Relaxed structures from a DFT study of CHCHCHCHCH adsorbed on N/Ti-terminated TiN(100)

They can include metastable forms and reference structures, such as a clean host or a free molecule. Learned potentials proposed many of the starting structures, and made any amorphous part.

A slab (C5H5N48Ti48), relaxed in rev-vdW-DF2 with the first 48 atoms held:
106
Lattice="10.7848 0 0 -4.148 9.9552 0 0 0 25" pbc="T T F"
N 0.01 0 6
Ti 2.084 0.415 6
N 4.158 0.83 6
Ti 6.232 1.244 6
N 8.306 1.659 6
Ti -0.405 2.074 6
N 1.669 2.489 6
Ti 3.743 2.904 6
N 5.817 3.318 6
Ti 7.891 3.733 6
N -0.82 4.148 6
Ti 1.254 4.563 6
N 3.328 4.978 6
Ti 5.402 5.392 6
N 7.476 5.807 6
Ti -1.234 6.222 6
N 0.84 6.637 6
Ti 2.914 7.052 6
N 4.988 7.466 6
Ti 7.062 7.881 6
N -1.649 8.296 6
Ti 0.425 8.711 6
N 2.499 9.126 6
Ti 4.573 9.54 6
Ti 0.01 0 8.115
N 2.084 0.415 8.115
Ti 4.158 0.83 8.115
N 6.232 1.244 8.115
Ti 8.306 1.659 8.115
N -0.405 2.074 8.115
Ti 1.669 2.489 8.115
N 3.743 2.904 8.115
Ti 5.817 3.318 8.115
N 7.891 3.733 8.115
Ti -0.82 4.148 8.115
N 1.254 4.563 8.115
Ti 3.328 4.978 8.115
N 5.402 5.392 8.115
Ti 7.476 5.807 8.115
N -1.234 6.222 8.115
Ti 0.84 6.637 8.115
N 2.914 7.052 8.115
Ti 4.988 7.466 8.115
N 7.062 7.881 8.115
Ti -1.649 8.296 8.115
N 0.425 8.711 8.115
Ti 2.499 9.126 8.115
N 4.573 9.54 8.115
N 0.002 0.002 10.244
Ti 2.08 0.414 10.201
Ti -0.434 2.068 10.22
N 1.664 2.49 10.237
Ti 3.758 2.885 10.221
N 5.819 3.311 10.244
Ti 7.893 3.693 10.232
N -0.819 4.15 10.236
Ti 1.258 4.562 10.209
N 3.33 4.975 10.237
Ti 5.407 5.38 10.222
N 7.479 5.804 10.238
Ti -1.237 6.226 10.207
N 0.841 6.639 10.238
Ti 2.916 7.065 10.221
N 4.989 7.469 10.24
Ti 7.056 7.89 10.208
N -1.65 8.298 10.238
Ti 0.436 8.732 10.233
Ti 4.548 9.575 10.241
N 4.161 0.831 10.257
Ti 6.237 1.234 10.272
N 8.296 1.655 10.252
N 2.497 9.127 10.255
Ti 1.655 2.504 12.224
Ti 5.82 3.404 12.235
Ti -0.812 4.169 12.228
Ti 3.315 4.983 12.226
Ti 7.49 5.819 12.225
Ti 0.823 6.627 12.223
Ti 5.014 7.445 12.23
Ti -1.661 8.287 12.227
Ti -4.139 9.945 12.24
Ti 4.068 0.827 12.323
N 0.403 8.691 12.332
Ti 2.565 9.023 12.305
N 2.073 0.416 12.388
N -0.376 2.091 12.353
N 3.74 2.917 12.366
N 7.897 3.756 12.377
N 1.255 4.565 12.378
N 5.405 5.401 12.393
N -1.233 6.227 12.378
N 2.916 7.035 12.397
N 7.063 7.881 12.38
N 4.582 9.525 12.356
N 6.227 1.255 12.456
Ti 8.414 1.693 12.453
C 5.623 1.022 13.797
H 5.721 1.926 14.441
C 1.923 9.754 14.54
C 8.639 1.633 14.596
H 1.191 8.948 14.66
H 9.402 2.322 15.004
C 3.047 9.675 15.329
C 8.219 0.715 15.514
H 3.119 8.788 15.973
H 8.7 0.668 16.505

A slab (C5H5N48Ti48), relaxed in rev-vdW-DF2 with the first 48 atoms held:
106
Lattice="10.7848 0 0 -4.148 9.9552 0 0 0 25" pbc="T T F"
N 0.01 0 6
Ti 2.084 0.415 6
N 4.158 0.83 6
Ti 6.232 1.244 6
N 8.306 1.659 6
Ti -0.405 2.074 6
N 1.669 2.489 6
Ti 3.743 2.904 6
N 5.817 3.318 6
Ti 7.891 3.733 6
N -0.82 4.148 6
Ti 1.254 4.563 6
N 3.328 4.978 6
Ti 5.402 5.392 6
N 7.476 5.807 6
Ti -1.234 6.222 6
N 0.84 6.637 6
Ti 2.914 7.052 6
N 4.988 7.466 6
Ti 7.062 7.881 6
N -1.649 8.296 6
Ti 0.425 8.711 6
N 2.499 9.126 6
Ti 4.573 9.54 6
Ti 0.01 0 8.115
N 2.084 0.415 8.115
Ti 4.158 0.83 8.115
N 6.232 1.244 8.115
Ti 8.306 1.659 8.115
N -0.405 2.074 8.115
Ti 1.669 2.489 8.115
N 3.743 2.904 8.115
Ti 5.817 3.318 8.115
N 7.891 3.733 8.115
Ti -0.82 4.148 8.115
N 1.254 4.563 8.115
Ti 3.328 4.978 8.115
N 5.402 5.392 8.115
Ti 7.476 5.807 8.115
N -1.234 6.222 8.115
Ti 0.84 6.637 8.115
N 2.914 7.052 8.115
Ti 4.988 7.466 8.115
N 7.062 7.881 8.115
Ti -1.649 8.296 8.115
N 0.425 8.711 8.115
Ti 2.499 9.126 8.115
N 4.573 9.54 8.115
Ti 2.086 0.376 10.229
Ti 6.227 1.284 10.228
N 8.302 1.664 10.248
Ti -0.412 2.058 10.22
Ti 3.78 2.917 10.229
Ti 7.846 3.728 10.214
N -0.825 4.151 10.248
Ti 1.266 4.575 10.22
N 3.332 4.978 10.247
Ti 5.413 5.35 10.219
N 7.478 5.806 10.231
Ti -1.247 6.265 10.214
N 0.833 6.639 10.248
Ti 2.902 7.041 10.218
N 4.994 7.462 10.242
Ti 7.104 7.888 10.219
Ti 0.386 8.7 10.228
Ti 4.578 9.556 10.218
N -4.137 9.952 10.247
N 4.156 0.831 10.258
N 1.675 2.485 10.252
N 5.815 3.318 10.259
N -1.649 8.299 10.259
N 2.49 9.131 10.251
Ti 0.008 0.004 12.243
Ti 8.299 1.663 12.245
Ti 1.656 2.498 12.234
Ti -0.819 4.148 12.224
Ti 3.323 4.978 12.243
Ti 0.834 6.641 12.245
Ti 4.974 7.476 12.214
Ti 2.507 9.12 12.231
Ti 4.157 0.83 12.252
N 7.912 3.737 12.296
N 5.391 5.407 12.332
Ti 7.487 5.8 12.295
N -1.231 6.201 12.296
N 7.044 7.886 12.332
N 2.081 0.418 12.391
N 6.227 1.238 12.378
N -0.404 2.079 12.382
N 3.739 2.905 12.391
N 1.25 4.561 12.382
N 2.911 7.058 12.381
N 0.428 8.718 12.378
N 4.566 9.541 12.381
Ti 5.841 3.354 12.573
Ti -1.673 8.261 12.573
H 6.79 6.265 14.096
C 6.297 3.577 14.626
C -1.704 7.754 14.626
C 7.577 5.74 14.682
C 7.126 4.499 15.243
C -2.236 6.634 15.243
H 6.02 2.727 15.276
H -1.026 8.337 15.276
H 7.529 4.271 16.246
H -1.87 6.35 16.246

A slab (C5H5N48Ti48), relaxed in rev-vdW-DF2 with the first 48 atoms held:
106
Lattice="10.7848 0 0 -4.148 9.9552 0 0 0 25" pbc="T T F"
N 0.01 0 6
Ti 2.084 0.415 6
N 4.158 0.83 6
Ti 6.232 1.244 6
N 8.306 1.659 6
Ti -0.405 2.074 6
N 1.669 2.489 6
Ti 3.743 2.904 6
N 5.817 3.318 6
Ti 7.891 3.733 6
N -0.82 4.148 6
Ti 1.254 4.563 6
N 3.328 4.978 6
Ti 5.402 5.392 6
N 7.476 5.807 6
Ti -1.234 6.222 6
N 0.84 6.637 6
Ti 2.914 7.052 6
N 4.988 7.466 6
Ti 7.062 7.881 6
N -1.649 8.296 6
Ti 0.425 8.711 6
N 2.499 9.126 6
Ti 4.573 9.54 6
Ti 0.01 0 8.115
N 2.084 0.415 8.115
Ti 4.158 0.83 8.115
N 6.232 1.244 8.115
Ti 8.306 1.659 8.115
N -0.405 2.074 8.115
Ti 1.669 2.489 8.115
N 3.743 2.904 8.115
Ti 5.817 3.318 8.115
N 7.891 3.733 8.115
Ti -0.82 4.148 8.115
N 1.254 4.563 8.115
Ti 3.328 4.978 8.115
N 5.402 5.392 8.115
Ti 7.476 5.807 8.115
N -1.234 6.222 8.115
Ti 0.84 6.637 8.115
N 2.914 7.052 8.115
Ti 4.988 7.466 8.115
N 7.062 7.881 8.115
Ti -1.649 8.296 8.115
N 0.425 8.711 8.115
Ti 2.499 9.126 8.115
N 4.573 9.54 8.115
Ti 2.095 0.418 10.22
N 4.161 0.834 10.245
Ti 6.233 1.212 10.221
N 8.305 1.653 10.249
Ti -0.406 2.079 10.225
N 1.669 2.487 10.246
Ti 3.737 2.928 10.222
Ti 7.886 3.74 10.224
N -0.814 4.15 10.245
Ti 1.286 4.565 10.224
N 3.328 4.984 10.246
Ti 5.365 5.424 10.224
N 7.467 5.808 10.247
Ti -1.235 6.218 10.22
Ti 2.944 7.059 10.236
Ti 7.028 7.869 10.219
N -1.647 8.295 10.246
Ti 0.466 8.718 10.22
N 2.502 9.119 10.246
Ti 4.542 9.501 10.225
N -4.144 9.953 10.249
N 5.815 3.321 10.251
N 0.847 6.637 10.255
N 4.983 7.467 10.256
Ti 4.159 0.825 12.235
Ti 8.305 1.66 12.241
Ti 1.667 2.486 12.24
Ti 5.816 3.327 12.237
Ti -0.827 4.147 12.235
Ti 7.478 5.811 12.236
Ti 0.844 6.635 12.249
Ti -1.645 8.295 12.228
Ti -4.135 9.953 12.235
N 5.421 5.396 12.331
N 2.897 7.048 12.322
N 4.593 9.547 12.332
N 2.084 0.412 12.38
N 6.226 1.255 12.358
N -0.407 2.071 12.384
N 3.742 2.894 12.36
N 7.887 3.734 12.383
N 1.246 4.558 12.375
N -1.234 6.223 12.38
N 7.067 7.884 12.375
N 0.417 8.709 12.372
Ti 3.322 4.963 12.498
Ti 4.971 7.464 12.488
Ti 2.49 9.135 12.498
C 3.559 5.058 14.589
C 2.744 9.14 14.589
C 4.636 7.395 14.656
H 5.644 7.598 15.088
H 3.224 4.221 15.227
C 4.154 6.081 15.241
C 3.684 8.42 15.24
H 2.112 9.783 15.227
H 4.244 6.03 16.343
H 3.743 8.498 16.343

A slab (C5H5N48Ti48), relaxed in rev-vdW-DF2 with the first 48 atoms held:
106
Lattice="10.7848 0 0 -4.148 9.9552 0 0 0 25" pbc="T T F"
N 0.01 0 6
Ti 2.084 0.415 6
N 4.158 0.83 6
Ti 6.232 1.244 6
N 8.306 1.659 6
Ti -0.405 2.074 6
N 1.669 2.489 6
Ti 3.743 2.904 6
N 5.817 3.318 6
Ti 7.891 3.733 6
N -0.82 4.148 6
Ti 1.254 4.563 6
N 3.328 4.978 6
Ti 5.402 5.392 6
N 7.476 5.807 6
Ti -1.234 6.222 6
N 0.84 6.637 6
Ti 2.914 7.052 6
N 4.988 7.466 6
Ti 7.062 7.881 6
N -1.649 8.296 6
Ti 0.425 8.711 6
N 2.499 9.126 6
Ti 4.573 9.54 6
Ti 0.01 0 8.115
N 2.084 0.415 8.115
Ti 4.158 0.83 8.115
N 6.232 1.244 8.115
Ti 8.306 1.659 8.115
N -0.405 2.074 8.115
Ti 1.669 2.489 8.115
N 3.743 2.904 8.115
Ti 5.817 3.318 8.115
N 7.891 3.733 8.115
Ti -0.82 4.148 8.115
N 1.254 4.563 8.115
Ti 3.328 4.978 8.115
N 5.402 5.392 8.115
Ti 7.476 5.807 8.115
N -1.234 6.222 8.115
Ti 0.84 6.637 8.115
N 2.914 7.052 8.115
Ti 4.988 7.466 8.115
N 7.062 7.881 8.115
Ti -1.649 8.296 8.115
N 0.425 8.711 8.115
Ti 2.499 9.126 8.115
N 4.573 9.54 8.115
N 0.008 0.001 10.241
Ti 2.081 0.443 10.228
N 4.148 0.841 10.25
Ti 6.214 1.25 10.219
N 8.301 1.659 10.244
Ti -0.4 2.106 10.214
Ti 3.714 2.936 10.228
Ti 7.91 3.741 10.223
Ti 1.271 4.544 10.243
N 3.33 4.98 10.239
Ti 5.383 5.389 10.223
N 7.479 5.802 10.25
Ti -1.221 6.185 10.223
N 0.845 6.638 10.244
Ti 2.929 7.021 10.218
N 4.991 7.467 10.244
Ti 7.067 7.866 10.218
N -1.647 8.293 10.246
Ti 0.425 8.718 10.218
N 2.496 9.122 10.243
Ti 4.564 9.539 10.219
N 1.663 2.49 10.273
N 5.812 3.323 10.252
N -0.812 4.146 10.268
Ti 4.146 0.831 12.241
Ti 8.29 1.652 12.231
Ti 5.809 3.326 12.243
Ti 7.495 5.806 12.242
Ti 0.853 6.652 12.231
Ti 4.992 7.466 12.236
Ti -1.647 8.297 12.231
Ti 2.494 9.137 12.232
Ti -4.141 9.948 12.222
N -0.449 2.025 12.279
N 3.739 2.901 12.338
N 1.307 4.623 12.272
N 2.074 0.41 12.373
N 6.221 1.249 12.384
Ti 1.657 2.516 12.392
N 7.884 3.729 12.388
Ti -0.82 4.105 12.449
N 5.427 5.408 12.353
N -1.222 6.219 12.387
N 2.922 7.076 12.37
N 7.068 7.878 12.382
N 0.422 8.716 12.382
N 4.568 9.539 12.381
Ti 3.321 4.973 12.513
C 0.257 3.748 14.262
H 0.742 4.672 14.628
C 3.409 4.773 14.617
H 0.474 1.642 14.677
C 0.968 2.626 14.725
H 4.074 5.531 15.075
C 2.253 2.622 15.323
C 3.156 3.717 15.47
H 2.523 1.703 15.859
H 3.763 3.647 16.389

A slab (C5H5N48Ti48), relaxed in rev-vdW-DF2 with the first 48 atoms held:
106
Lattice="10.7848 0 0 -4.148 9.9552 0 0 0 25" pbc="T T F"
N 0.01 0 6
Ti 2.084 0.415 6
N 4.158 0.83 6
Ti 6.232 1.244 6
N 8.306 1.659 6
Ti -0.405 2.074 6
N 1.669 2.489 6
Ti 3.743 2.904 6
N 5.817 3.318 6
Ti 7.891 3.733 6
N -0.82 4.148 6
Ti 1.254 4.563 6
N 3.328 4.978 6
Ti 5.402 5.392 6
N 7.476 5.807 6
Ti -1.234 6.222 6
N 0.84 6.637 6
Ti 2.914 7.052 6
N 4.988 7.466 6
Ti 7.062 7.881 6
N -1.649 8.296 6
Ti 0.425 8.711 6
N 2.499 9.126 6
Ti 4.573 9.54 6
Ti 0.01 0 8.115
N 2.084 0.415 8.115
Ti 4.158 0.83 8.115
N 6.232 1.244 8.115
Ti 8.306 1.659 8.115
N -0.405 2.074 8.115
Ti 1.669 2.489 8.115
N 3.743 2.904 8.115
Ti 5.817 3.318 8.115
N 7.891 3.733 8.115
Ti -0.82 4.148 8.115
N 1.254 4.563 8.115
Ti 3.328 4.978 8.115
N 5.402 5.392 8.115
Ti 7.476 5.807 8.115
N -1.234 6.222 8.115
Ti 0.84 6.637 8.115
N 2.914 7.052 8.115
Ti 4.988 7.466 8.115
N 7.062 7.881 8.115
Ti -1.649 8.296 8.115
N 0.425 8.711 8.115
Ti 2.499 9.126 8.115
N 4.573 9.54 8.115
Ti 2.083 0.408 10.223
N 4.159 0.83 10.243
Ti -0.417 2.065 10.224
N 1.676 2.491 10.241
Ti 3.785 2.91 10.226
Ti 7.863 3.711 10.224
N -0.82 4.147 10.24
Ti 1.262 4.569 10.206
N 3.329 4.974 10.239
Ti 5.406 5.354 10.212
Ti -1.234 6.224 10.218
N 0.838 6.633 10.236
Ti 2.908 7.048 10.219
N 4.988 7.465 10.239
Ti 7.066 7.88 10.215
N -1.653 8.291 10.241
Ti 0.421 8.707 10.229
N 2.498 9.134 10.242
Ti 4.569 9.572 10.224
N -4.137 9.952 10.238
Ti 6.237 1.295 10.253
N 8.301 1.658 10.25
N 5.815 3.321 10.27
N 7.475 5.801 10.255
Ti 4.057 0.801 12.23
Ti 1.65 2.501 12.229
Ti -0.802 4.173 12.227
Ti 3.324 4.989 12.229
Ti 0.831 6.623 12.231
Ti 4.999 7.471 12.22
Ti -1.657 8.268 12.237
Ti 2.51 9.031 12.219
Ti -4.119 9.937 12.234
Ti 8.439 1.708 12.302
N 7.928 3.715 12.292
N 5.37 5.44 12.281
Ti 7.468 5.795 12.269
N 2.073 0.407 12.397
N 6.21 1.217 12.401
N -0.373 2.08 12.404
N 3.738 2.901 12.379
N 1.259 4.563 12.375
N -1.234 6.215 12.388
N 2.915 7.044 12.394
N 7.058 7.87 12.387
N 0.426 8.712 12.39
N 4.572 9.53 12.367
Ti 5.829 3.375 12.579
C 6.166 1.596 13.794
H 5.27 1.233 14.366
C 7.455 1.513 14.547
C 6.328 4.313 14.483
H 7.881 0.532 14.8
H 5.891 5.29 14.763
C 7.951 2.599 15.247
C 7.343 3.895 15.314
H 8.831 2.425 15.879
H 7.73 4.551 16.107
